Crystal record: SrSc4Zn5 (P4/mmm)

The starting structure is a guess, made by putting other elements into a structure that a learned potential had relaxed, and scaling its cell.

How was it computed?
The geometry is from r2SCAN (our DFT code, 500 eV cutoff) under symmetry constraints. Single-point runs followed with the hybrid HSE06 (our DFT code). Values from PBEsol (our DFT code) and the machine-learned potential PET-OMat-S follow a separate relaxation.

Computing times, on virtual CPUs of a shared AMD EPYC server
Method | k-points | One run
r2SCAN (our DFT code) | 9×9×2 | 48 s on 1 CPU
r2SCAN (VASP) | 9×9×2 | not given
PBEsol (our DFT code) | 9×9×2 | 26 s on 1 CPU
r2SCAN+SOC (our DFT code) | 9×9×2 | 65 s on 2 CPUs
HSE06 (our DFT code) | 9×9×2 | 79 s on 6 CPUs
PET-OMat-S | n/a | under 1 s on 1 CPU
One run is the wall time to compute the 10-atom cell from scratch, at fixed geometry with those k-points, plus any analysis of its bands, orbitals and charges, which differs between methods.

HSE06 tends to make a metal's bands too wide and its moments too large, so a GGA is often nearer to measurement. The density of states is a broadened average over interpolated bands, and can be 20% or more from the value at the Fermi level itself.

Where are the atoms?
The crystal is tetragonal (P4/mmm). Its primitive cell in POSCAR format:
SrSc4Zn5
1.0
3.4228 0 0
0 3.4228 0
0 0 17.1665
Sc Zn Sr
4 5 1
Direct
0 0 0.2162
0 0 0.7838
0 0 0.4055
0 0 0.5945
0.5 0.5 0.5
0.5 0.5 0.1312
0.5 0.5 0.8688
0.5 0.5 0.31
0.5 0.5 0.69
0 0 0

What does the calculation predict?
Formation energy (eV/atom): r2SCAN gives −0.342, PBEsol gives −0.308, PET-OMat-S gives −0.312
Volume per atom (Å³): r2SCAN gives 20.11, PBEsol gives 19.52, PET-OMat-S gives 20.56
Bulk modulus (GPa): PBEsol gives 68, PET-OMat-S gives 60
Density of states at E_F (states/eV per atom): r2SCAN gives 0.70, HSE06 gives 0.53, PBEsol gives 0.83
Shear modulus (GPa): PBEsol gives 40, PET-OMat-S gives 33
Debye temperature from elasticity (K): PBEsol gives 345, PET-OMat-S gives 318
Highest phonon at Γ (cm⁻¹): PBEsol gives 224, PET-OMat-S gives 207

It has no band gap in r2SCAN, and the states at the Fermi level are mainly Sc d. It has none in HSE06 either.

What is known of its stability?
At 0 K, PBEsol finds no imaginary vibration at the zone centre.